Relaxed crystal structures

BaZnSiO4 (P63), relaxed in HSE06:
{"group": "P6_3", "cell": {"a": 9.129, "c": 8.729}, "sites": [["Ba", "2a", 0, 0, 0.25], ["Ba", "2b", "1/3", "2/3", 0.2289], ["Ba", "2b", "2/3", "1/3", 0.2249], ["Zn", "6c", 0.6801, 0.6684, 0.5368], ["Si", "6c", 0.6603, 0.9867, 0.4348], ["O", "6c", 0.7652, 0.9102, 0.5228], ["O", "6c", 0.4669, 0.9049, 0.4984], ["O", "6c", 0.7622, 0.1925, 0.4498], ["O", "6c", 0.6485, 0.9307, 0.256]]}
